Relaxed structures: Pm-3m ThRh3(110) on R-3m LaSb5O12(10-14)

3 cells of ThRh3(110) on 1 of LaSb5O12(10-14), with [1-11] along [1-210]; the film is strained by +2.7% and +0.0% in the plane and −0.9% along its normal. The learned potential PET-MAD placed the film on the substrate, for up to three pairs of terminations. DFT then relaxed up to 6 Å on each side of the interface, with the rest of the substrate held and the rest of the film rigid, and the same atoms of each slab alone.

The interface (6 La, 72 O, 36 Rh, 30 Sb and 12 Th atoms), relaxed in r2SCAN+rVV10:
156
Lattice="7.285 0 0 0 10.0328 0 0 0 46.08" pbc="T T F"
O 6.77 6.853 7.019
Sb 1.395 6.345 7.303
O 0.045 0.133 7.921
Sb 0.007 2.056 7.988
O 6.149 7.578 8.105
O 1.693 7.929 8.353
O 1.347 5.138 8.892
Sb 0.101 8.704 9.218
O 1.456 2.24 9.294
O 5.78 2.18 9.25
O 5.606 5.07 9.29
La 3.761 3.837 9.499
O 3.626 1.197 10.253
Sb 7.187 5.265 10.398
O 5.926 9.453 10.39
O 1.364 9.505 10.526
O 0.037 7.252 10.604
Sb 5.441 1.246 10.988
Sb 1.82 1.316 11.028
O 3.579 5.37 11.393
Sb 3.642 7.369 11.394
O 4.994 3.119 11.578
O 2.269 3.16 11.579
O 7.256 1.448 11.74
O 5.054 0.375 12.725
O 5.095 7.429 12.725
La 0.008 8.916 12.706
O 2.187 0.461 12.783
Sb 3.637 3.921 12.776
O 2.218 7.477 12.753
O 0 6.421 13.725
O 2.272 4.724 13.929
O 5.013 4.724 13.929
Sb 3.642 0.519 14.132
O 3.642 2.501 14.131
Sb 1.821 6.568 14.474
Sb 5.464 6.568 14.474
O 0 0.602 14.817
Sb 0 2.583 14.815
O 1.371 8.411 15.019
O 5.914 8.411 15.019
O 3.642 6.715 15.223
O 1.438 2.691 16.174
O 5.847 2.691 16.174
La 3.642 4.196 16.193
O 1.438 5.702 16.212
O 5.847 5.702 16.212
Sb 0 9.213 16.193
O 3.642 1.678 17.163
O 1.371 10.014 17.367
O 5.914 10.014 17.367
Sb 0 5.809 17.571
O 0 7.791 17.569
Sb 1.821 1.825 17.912
Sb 5.464 1.825 17.912
O 3.642 5.891 18.255
Sb 3.642 7.873 18.254
O 2.272 3.668 18.457
O 5.013 3.668 18.457
O 0 1.972 18.661
O 2.204 0.959 19.65
O 5.081 0.959 19.65
Sb 3.642 4.47 19.631
O 2.204 7.98 19.613
O 5.081 7.98 19.613
La 0 9.486 19.631
O 0 6.968 20.602
O 2.272 5.271 20.805
O 5.013 5.271 20.805
Sb 3.642 1.066 21.009
O 3.642 3.048 21.008
Sb 1.821 7.114 21.35
Sb 5.464 7.114 21.35
O 0 1.149 21.693
Sb 0 3.13 21.692
O 1.371 8.958 21.895
O 5.914 8.958 21.895
O 3.642 7.261 22.099
O 1.574 3.094 22.955
O 5.73 3.115 22.99
La 3.65 4.724 23.03
O 1.408 6.176 23.037
O 5.857 6.212 23.068
Sb 0.006 9.797 23.053
O 1.316 0.584 24.319
O 5.984 0.567 24.299
Sb 0.009 6.259 24.404
O 0.065 8.281 24.354
O 3.646 2.008 24.513
Sb 5.534 2.431 24.905
Sb 1.766 2.47 24.875
Sb 3.74 8.635 24.905
O 3.606 6.627 24.968
O 0.003 3.192 25.146
O 2.275 4.381 25.159
O 4.94 4.29 25.303
O 5.125 8.703 26.345
La 0.129 9.633 26.326
Sb 3.581 5.241 26.368
O 2.473 8.846 26.442
O 1.567 1.745 26.75
O 5.761 1.663 26.728
O 4.941 6.209 27.392
O 2.321 6.293 27.564
O 3.128 3.87 27.701
Th 3.843 8.155 28.174
Sb 2.738 1.569 28.508
Th 6.317 1.724 28.894
O 5.296 9.774 28.984
Rh 5.904 5.543 29.054
Th 1.662 4.901 29.245
Sb 0.048 7.698 29.223
Rh 4.391 3.419 29.418
Rh 1.402 9.8 29.601
Rh 1.52 2.38 30.726
Rh 3.967 0.633 30.858
Rh 4.112 5.713 30.898
Rh 1.975 7.293 30.907
Rh 6.597 3.924 30.96
Rh 6.165 9.258 30.951
Rh 6.523 1.525 32.203
Rh 1.658 4.856 32.157
Th 6.553 6.535 32.199
Rh 4.116 8.187 32.187
Th 4.058 3.143 32.277
Th 1.638 9.897 32.322
Rh 6.521 9.007 33.641
Rh 4.091 0.668 33.665
Rh 1.625 2.386 33.671
Rh 6.517 4.012 33.701
Rh 4.115 5.695 33.681
Rh 1.666 7.34 33.67
Th 6.514 1.507 35.109
Rh 4.079 3.175 35.103
Th 1.657 4.851 35.109
Rh 6.507 6.519 35.103
Th 4.085 8.195 35.109
Rh 1.651 9.863 35.103
Rh 4.021 0.708 36.467
Rh 1.714 2.306 36.466
Rh 6.449 4.053 36.467
Rh 4.142 5.65 36.466
Rh 1.593 7.397 36.467
Rh 6.57 8.995 36.466
Rh 6.5 1.499 37.91
Rh 1.644 4.843 37.91
Rh 4.072 8.188 37.91
Th 4.081 3.173 38.188
Th 6.51 6.517 38.188
Th 1.653 9.861 38.188
Rh 4.198 0.594 39.082
Rh 1.53 2.398 39.079
Rh 6.627 3.938 39.082
Rh 3.958 5.742 39.079
Rh 1.77 7.282 39.082
Rh 6.386 9.086 39.079

The strained slab of Pm-3m ThRh3(110) alone (36 Rh and 12 Th atoms), relaxed in r2SCAN+rVV10:
48
Lattice="7.285 0 0 0 10.0328 0 0 0 23.04" pbc="T T F"
Th 6.892 1.636 6.715
Th 2.036 4.98 6.716
Th 4.464 8.325 6.715
Rh 4.463 3.306 6.768
Rh 6.892 6.65 6.767
Rh 2.035 9.995 6.767
Rh 4.478 0.786 7.982
Rh 2.021 2.485 7.982
Rh 6.907 4.13 7.982
Rh 4.449 5.829 7.982
Rh 2.05 7.474 7.982
Rh 6.877 9.173 7.982
Rh 6.891 1.635 9.446
Rh 2.034 4.979 9.446
Rh 4.463 8.323 9.446
Th 4.464 3.307 9.486
Th 6.892 6.652 9.486
Th 2.036 9.996 9.486
Rh 4.484 0.775 10.905
Rh 2.015 2.495 10.903
Rh 6.912 4.119 10.905
Rh 4.443 5.839 10.903
Rh 2.056 7.464 10.905
Rh 6.871 9.184 10.903
Th 6.895 1.637 12.334
Rh 4.46 3.305 12.328
Th 2.038 4.981 12.334
Rh 6.889 6.649 12.328
Th 4.467 8.325 12.334
Rh 2.032 9.994 12.328
Rh 4.402 0.839 13.692
Rh 2.095 2.436 13.691
Rh 6.831 4.183 13.692
Rh 4.523 5.781 13.691
Rh 1.974 7.527 13.692
Rh 6.952 9.125 13.691
Rh 6.882 1.629 15.135
Rh 2.025 4.974 15.135
Rh 4.453 8.318 15.135
Th 4.463 3.303 15.413
Th 6.891 6.647 15.413
Th 2.034 9.991 15.413
Rh 4.58 0.724 16.307
Rh 1.911 2.528 16.304
Rh 7.008 4.068 16.307
Rh 4.339 5.872 16.304
Rh 2.151 7.413 16.307
Rh 6.768 9.217 16.304

The interface (6 La, 72 O, 36 Rh, 30 Sb and 12 Th atoms), relaxed in r2SCAN+rVV10:
156
Lattice="7.285 0 0 0 10.0328 0 0 0 46.08" pbc="T T F"
O 6.77 6.853 6.697
Sb 1.395 6.345 6.98
O 0.045 0.133 7.598
Sb 0.007 2.056 7.666
O 6.149 7.578 7.782
O 1.693 7.929 8.031
O 1.347 5.138 8.569
O 5.78 2.18 8.928
Sb 0.101 8.704 8.896
O 1.456 2.24 8.972
O 5.606 5.07 8.967
La 3.761 3.837 9.177
O 3.626 1.197 9.931
Sb 7.187 5.265 10.076
O 5.926 9.453 10.067
O 1.364 9.505 10.204
O 0.037 7.252 10.281
Sb 5.441 1.246 10.666
Sb 1.82 1.316 10.705
O 3.579 5.37 11.071
Sb 3.642 7.369 11.072
O 4.994 3.119 11.255
O 2.269 3.16 11.257
O 7.256 1.448 11.418
O 5.054 0.375 12.402
O 5.095 7.429 12.403
O 2.218 7.477 12.431
La 0.008 8.916 12.383
O 2.187 0.461 12.46
Sb 3.637 3.921 12.454
O 0 6.421 13.403
O 2.272 4.724 13.606
O 5.013 4.724 13.606
Sb 3.642 0.519 13.81
O 3.642 2.501 13.809
Sb 1.821 6.568 14.151
Sb 5.464 6.568 14.151
O 0 0.602 14.494
Sb 0 2.583 14.493
O 1.371 8.411 14.697
O 5.914 8.411 14.697
O 3.642 6.715 14.9
O 1.438 2.691 15.852
O 5.847 2.691 15.852
La 3.642 4.196 15.871
O 1.438 5.702 15.889
O 5.847 5.702 15.889
Sb 0 9.213 15.871
O 3.642 1.678 16.841
O 1.371 10.014 17.045
O 5.914 10.014 17.045
Sb 0 5.809 17.248
O 0 7.791 17.247
Sb 1.821 1.825 17.59
Sb 5.464 1.825 17.59
O 3.642 5.891 17.932
Sb 3.642 7.873 17.931
O 2.272 3.668 18.135
O 5.013 3.668 18.135
O 0 1.972 18.338
O 2.204 0.959 19.328
O 5.081 0.959 19.328
Sb 3.642 4.47 19.309
O 2.204 7.98 19.29
O 5.081 7.98 19.29
La 0 9.486 19.309
O 0 6.968 20.279
O 2.272 5.271 20.483
O 5.013 5.271 20.483
Sb 3.642 1.066 20.687
O 3.642 3.048 20.685
Sb 1.821 7.114 21.028
Sb 5.464 7.114 21.028
O 0 1.149 21.371
Sb 0 3.13 21.369
O 1.371 8.958 21.573
O 5.914 8.958 21.573
O 3.642 7.261 21.777
O 1.488 3.23 22.669
Sb 7.282 9.756 22.734
O 5.916 3.299 22.795
La 3.672 4.772 22.796
O 1.45 6.229 22.764
O 5.848 6.264 22.779
O 3.706 2.253 23.701
O 1.397 0.526 23.84
O 5.95 0.525 23.937
Sb 0.021 6.334 24.099
O 0.061 8.32 24.144
Sb 1.862 2.373 24.401
Sb 5.516 2.375 24.505
O 2.257 4.235 24.958
O 4.969 4.165 25.14
O 3.667 6.468 25.141
O 0.067 2.494 25.204
Sb 3.712 8.434 25.428
O 2.286 1.394 26.034
La 0.237 9.968 26.079
O 5.243 1.497 26.283
Sb 3.53 4.879 26.337
O 5.362 8.489 26.628
O 2.195 8.669 26.698
Sb 3.656 1.39 27.505
O 3.223 3.335 27.578
O 4.894 5.571 27.604
O 2.322 5.805 27.56
Sb 6.432 6.905 27.635
Rh 6.033 2.213 28.638
Rh 2.335 9.511 28.727
Rh 0.694 5.238 28.773
O 5.282 7.553 29.179
Th 3.454 6.165 29.561
Th 1.297 2.696 29.686
Rh 0.956 7.718 29.837
Th 6.043 9.649 29.823
Rh 3.725 1.294 30.071
Rh 5.963 4.395 30.096
Rh 1.186 0.283 31.204
Rh 3.451 3.748 31.326
Rh 5.812 7.079 31.344
Rh 3.484 8.725 31.27
Rh 6.064 2.026 31.385
Rh 1.11 5.272 31.361
Rh 1.11 2.814 32.668
Rh 3.487 6.218 32.65
Th 1.068 7.85 32.715
Rh 5.969 9.562 32.672
Th 3.518 1.173 32.805
Th 5.927 4.55 32.781
Rh 1.065 0.36 34.156
Rh 5.926 2.027 34.151
Rh 3.493 3.704 34.156
Rh 1.069 5.371 34.151
Rh 5.922 7.048 34.156
Rh 3.497 8.715 34.151
Th 1.062 2.877 35.538
Th 3.49 6.221 35.538
Th 5.919 9.565 35.538
Rh 3.494 1.184 35.596
Rh 5.922 4.528 35.596
Rh 1.066 7.872 35.596
Rh 1.157 0.309 36.909
Rh 3.585 3.653 36.909
Rh 6.013 6.997 36.909
Rh 5.918 2.027 37.082
Rh 1.061 5.372 37.082
Rh 3.489 8.716 37.082
Rh 1.091 2.788 38.325
Rh 3.519 6.133 38.325
Rh 5.948 9.477 38.325
Th 3.579 1.123 38.526
Th 6.007 4.467 38.526
Th 1.15 7.811 38.526
Rh 0.706 0.497 39.43
Rh 3.134 3.841 39.43
Rh 5.563 7.185 39.43

The strained slab of Pm-3m ThRh3(110) alone (36 Rh and 12 Th atoms), relaxed in r2SCAN+rVV10:
48
Lattice="7.285 0 0 0 10.0328 0 0 0 24" pbc="T T F"
Rh 6.403 1.62 6.585
Rh 1.697 0.187 6.965
Rh 5.266 3.764 7.592
Rh 6.841 5.58 7.577
Th 1.235 2.791 7.749
Th 5.99 9.437 7.747
Rh 3.835 1.454 7.807
Th 3.53 6.273 7.88
Rh 1.049 7.807 7.98
Rh 3.471 8.795 9.057
Rh 6.094 1.903 9.312
Rh 3.455 3.715 9.329
Rh 1.327 5.32 9.312
Rh 5.849 7.208 9.273
Rh 1.037 0.298 9.38
Th 6.009 4.519 10.613
Th 3.566 1.153 10.685
Rh 1.14 2.823 10.652
Rh 3.628 6.22 10.659
Rh 5.967 9.527 10.709
Th 1.149 7.849 10.765
Rh 1.12 0.353 12.133
Rh 5.981 2.02 12.129
Rh 3.549 3.697 12.133
Rh 1.124 5.364 12.129
Rh 5.977 7.041 12.133
Rh 3.553 8.708 12.129
Th 1.117 2.87 13.516
Th 3.546 6.214 13.516
Th 5.974 9.558 13.516
Rh 3.549 1.177 13.574
Rh 5.978 4.521 13.574
Rh 1.121 7.865 13.574
Rh 1.212 0.302 14.886
Rh 3.64 3.646 14.886
Rh 6.069 6.99 14.886
Rh 5.973 2.02 15.06
Rh 1.116 5.364 15.06
Rh 3.544 8.709 15.06
Rh 1.146 2.781 16.302
Rh 3.574 6.126 16.302
Rh 6.003 9.47 16.302
Th 3.634 1.116 16.503
Th 6.062 4.46 16.503
Th 1.206 7.804 16.503
Rh 0.761 0.49 17.407
Rh 3.19 3.834 17.407
Rh 5.618 7.178 17.407

The interface (6 La, 72 O, 36 Rh, 30 Sb and 12 Th atoms), relaxed in r2SCAN+rVV10:
156
Lattice="7.285 0 0 0 10.0328 0 0 0 46.08" pbc="T T F"
O 6.77 6.853 6.992
Sb 1.395 6.345 7.276
O 0.045 0.133 7.894
Sb 0.007 2.056 7.961
O 6.149 7.578 8.078
O 1.693 7.929 8.326
O 1.347 5.138 8.865
O 5.78 2.18 9.224
Sb 0.101 8.704 9.191
O 1.456 2.24 9.267
O 5.606 5.07 9.263
La 3.761 3.837 9.472
O 3.626 1.197 10.226
Sb 7.187 5.265 10.371
O 5.926 9.453 10.363
O 1.364 9.505 10.5
O 0.037 7.252 10.577
Sb 5.441 1.246 10.961
Sb 1.82 1.316 11.001
O 3.579 5.37 11.366
Sb 3.642 7.369 11.367
O 4.994 3.119 11.551
O 2.269 3.16 11.552
O 7.256 1.448 11.713
O 5.054 0.375 12.698
Sb 3.637 3.921 12.749
O 5.095 7.429 12.698
O 2.218 7.477 12.726
La 0.008 8.916 12.679
O 2.187 0.461 12.756
O 0 6.421 13.698
O 2.272 4.724 13.902
O 5.013 4.724 13.902
Sb 3.642 0.519 14.106
O 3.642 2.501 14.104
Sb 1.821 6.568 14.447
Sb 5.464 6.568 14.447
O 0 0.602 14.79
Sb 0 2.583 14.788
O 1.371 8.411 14.992
O 5.914 8.411 14.992
O 3.642 6.715 15.196
O 1.438 2.691 16.147
O 5.847 2.691 16.147
La 3.642 4.196 16.166
O 1.438 5.702 16.185
O 5.847 5.702 16.185
Sb 0 9.213 16.166
O 3.642 1.678 17.137
O 1.371 10.014 17.34
O 5.914 10.014 17.34
Sb 0 5.809 17.544
O 0 7.791 17.543
Sb 1.821 1.825 17.885
Sb 5.464 1.825 17.885
O 3.642 5.891 18.228
Sb 3.642 7.873 18.227
O 2.272 3.668 18.43
O 5.013 3.668 18.43
O 0 1.972 18.634
O 2.204 0.959 19.623
O 5.081 0.959 19.623
Sb 3.642 4.47 19.604
O 2.204 7.98 19.586
O 5.081 7.98 19.586
La 0 9.486 19.604
O 0 6.968 20.575
O 2.272 5.271 20.779
O 5.013 5.271 20.779
Sb 3.642 1.066 20.982
O 3.642 3.048 20.981
Sb 1.821 7.114 21.324
Sb 5.464 7.114 21.324
O 0 1.149 21.666
Sb 0 3.13 21.665
O 1.371 8.958 21.869
O 5.914 8.958 21.869
O 3.642 7.261 22.072
O 5.829 3.251 23.012
Sb 0.006 9.761 23.019
O 1.388 3.308 23.066
La 3.622 4.759 23.103
O 1.433 6.247 23.067
O 5.828 6.27 23.092
O 3.592 2.247 23.983
O 5.899 0.522 24.116
O 1.357 0.565 24.203
Sb 7.283 6.361 24.416
O 0.084 8.339 24.408
Sb 5.422 2.341 24.721
Sb 1.779 2.41 24.78
O 4.947 4.17 25.326
Sb 3.446 8.364 25.277
O 2.271 4.181 25.431
O 3.441 6.396 25.4
O 7.223 2.464 25.515
O 5.004 1.27 26.319
O 5.176 8.456 26.307
La 0.032 10.009 26.354
O 2.122 1.583 26.542
O 2.049 8.77 26.632
Sb 3.674 4.895 26.676
O 5.229 5.766 27.582
Sb 3.654 1.258 27.743
O 4.092 3.213 27.909
O 2.386 5.152 28.175
Sb 5.463 7.797 28.176
O 3.505 7.496 28.425
Rh 2.412 9.187 28.715
Rh 0.757 1.711 29.331
Rh 0.446 7.008 29.281
Rh 2.664 3.526 29.439
Rh 5.76 5.258 29.55
Rh 4.902 9.987 29.576
Th 2.996 6.229 30.274
Th 5.455 2.715 30.401
Rh 2.947 1.2 30.68
Rh 0.577 4.376 30.702
Th 0.519 9.417 30.679
Rh 5.551 7.673 30.822
Rh 3.112 8.614 31.983
Rh 5.471 0.293 32.139
Rh 0.54 1.9 32.087
Rh 3.05 3.641 32.069
Rh 5.336 5.16 32.11
Rh 0.705 6.92 32.096
Rh 5.426 2.747 33.446
Rh 3.011 6.102 33.429
Th 3.009 1.073 33.496
Th 0.597 4.409 33.499
Th 5.45 7.735 33.539
Rh 0.609 9.415 33.531
Rh 5.451 0.229 34.897
Rh 0.59 1.905 34.9
Rh 3.023 3.573 34.897
Rh 5.447 5.249 34.9
Rh 0.594 6.917 34.897
Rh 3.018 8.593 34.9
Rh 3.018 1.072 36.343
Th 5.447 2.742 36.342
Rh 0.59 4.416 36.343
Th 3.019 6.086 36.342
Rh 5.446 7.76 36.343
Th 0.59 9.43 36.342
Rh 5.419 0.208 37.834
Rh 0.621 1.928 37.834
Rh 2.991 3.552 37.834
Rh 5.478 5.272 37.834
Rh 0.563 6.896 37.834
Rh 3.05 8.617 37.834
Rh 5.445 2.742 39.043
Rh 3.017 6.086 39.043
Rh 0.588 9.43 39.043
Th 3.019 1.066 39.1
Th 0.591 4.41 39.1
Th 5.447 7.755 39.1

The strained slab of Pm-3m ThRh3(110) alone (36 Rh and 12 Th atoms), relaxed in r2SCAN+rVV10:
48
Lattice="7.285 0 0 0 10.0328 0 0 0 23.04" pbc="T T F"
Rh 5.158 0.098 6.713
Rh 0.477 1.897 6.715
Rh 2.729 3.443 6.713
Rh 5.332 5.24 6.715
Rh 0.3 6.786 6.713
Rh 2.905 8.586 6.715
Th 5.243 2.669 7.69
Th 2.814 6.014 7.69
Th 0.387 9.358 7.691
Rh 2.816 0.997 7.881
Rh 0.387 4.341 7.881
Rh 5.244 7.685 7.882
Rh 5.3 0.198 9.323
Rh 0.33 1.796 9.324
Rh 2.872 3.542 9.323
Rh 5.186 5.14 9.324
Rh 0.443 6.886 9.323
Rh 2.758 8.485 9.324
Th 2.816 0.997 10.696
Rh 5.244 2.669 10.69
Th 0.388 4.341 10.696
Rh 2.815 6.014 10.69
Th 5.244 7.685 10.696
Rh 0.387 9.358 10.69
Rh 5.246 0.159 12.111
Rh 0.385 1.835 12.114
Rh 2.818 3.503 12.111
Rh 5.242 5.179 12.114
Rh 0.39 6.848 12.111
Rh 2.814 8.524 12.114
Rh 2.813 1.002 13.557
Th 5.242 2.672 13.555
Rh 0.385 4.346 13.557
Th 2.814 6.016 13.555
Rh 5.242 7.691 13.557
Th 0.386 9.361 13.555
Rh 5.215 0.139 15.048
Rh 0.417 1.859 15.047
Rh 2.786 3.483 15.048
Rh 5.273 5.203 15.047
Rh 0.358 6.827 15.048
Rh 2.845 8.547 15.047
Th 2.814 0.997 16.314
Rh 5.24 2.672 16.257
Th 0.386 4.341 16.314
Rh 2.812 6.017 16.257
Th 5.243 7.685 16.314
Rh 0.383 9.361 16.257
